Relaxed structures: In0.6875Ga0.3125As/AlAs0.75Sb0.25 on In0.25Ga0.75As(001)

Each layer is strained to the substrate's lattice, and an alloy is one quasirandom cell.

A superlattice of the two layers (Al24As42Ga6In18Sb6), relaxed in r2SCAN:
96
Lattice="8.1459 0 0 0 8.1459 0 0 0 35.8907" pbc="T T T"
In -0.001 4.062 0.613
In 0.033 0.015 0.729
In 4.079 3.966 0.715
Ga 4.045 0.084 0.765
As 6.014 0.045 2.207
As 2.138 0.036 2.273
As 6.142 4.04 2.252
As 2.01 4.055 2.257
In 2.085 6.101 3.845
In 6.069 6.116 3.784
In 6.096 2.039 3.887
In 2.054 2.061 3.904
As 8.123 6.122 5.358
As 8.142 2.032 5.465
As 4.081 2.15 5.539
As 4.107 6.012 5.483
Ga 4.099 4.104 7.009
In 8.118 4.115 7.01
In 4.096 8.132 6.984
In 8.115 8.111 7.008
As 2.143 4.176 8.471
As 2.041 8.049 8.543
As 6.096 0.002 8.637
As 6.001 4.08 8.566
Ga 6.063 2.047 9.992
In 2.071 2.051 9.984
Ga 2.079 6.104 9.979
Ga 6.073 6.105 9.986
As 0.003 6.075 11.304
As 8.042 2.072 11.398
As 4.077 6.182 11.431
As 4.166 1.959 11.526
Ga 4.107 8.116 12.947
In 8.115 8.12 12.918
In 4.089 4.099 13.004
In 8.127 4.102 12.998
As 2.129 8.135 14.379
As 6.019 8.109 14.47
As 2.035 4.08 14.575
As 6.108 4.1 14.612
In 2.073 1.966 16.068
In 6.078 1.996 16.107
In 2.055 6.178 16.096
In 6.091 6.144 16.18
As 0.019 1.985 17.661
As 0.028 6.157 17.738
As 4.058 2.001 17.754
As 4.043 6.145 17.78
Al 0.089 4.041 18.991
Al 0.001 0.033 19.133
Al 3.976 4.068 19.075
Al 4.075 0.006 19.187
As 2.014 0.026 20.536
As 2.001 4.042 20.512
As 6.136 0.033 20.576
Sb 6.137 4.053 20.551
Al 1.946 6.106 21.86
Al 2.024 2.033 21.962
Al 6.233 6.21 22.022
Al 6.119 1.95 22.114
As 0.057 2.022 23.444
As 4.015 2.019 23.428
As 0.077 6.123 23.441
Sb 4.031 6.115 23.425
Al 0.104 4.069 24.832
Al 0.121 0.002 24.852
Al 3.948 0.094 24.933
Al 3.964 3.967 24.913
As 2.011 0.013 26.396
Sb 6.128 0.011 26.382
As 2.013 4.057 26.384
Sb 6.127 4.058 26.375
Al 2.017 2.026 27.798
Al 2.031 6.117 27.78
Al 6.126 2.04 28.007
Al 6.109 6.103 27.985
As 0.065 2.029 29.287
As 4.009 2.022 29.27
As 0.061 6.114 29.285
As 4.007 6.12 29.269
Al 3.946 4.072 30.636
Al 0.036 0.013 30.684
Al 0.119 4.059 30.657
Al 4.038 8.143 30.692
As 6.12 0.022 32.045
As 2.029 0.01 32.111
Sb 6.097 4.056 32.123
As 2.041 4.048 32.167
Al 1.969 6.128 33.491
Al 6.199 6.244 33.545
Al 6.09 1.905 33.625
Al 2.052 1.997 33.568
As 0.014 1.992 34.928
As 0.026 6.154 34.949
As 4.055 1.907 35.019
Sb 4.067 6.208 35.047
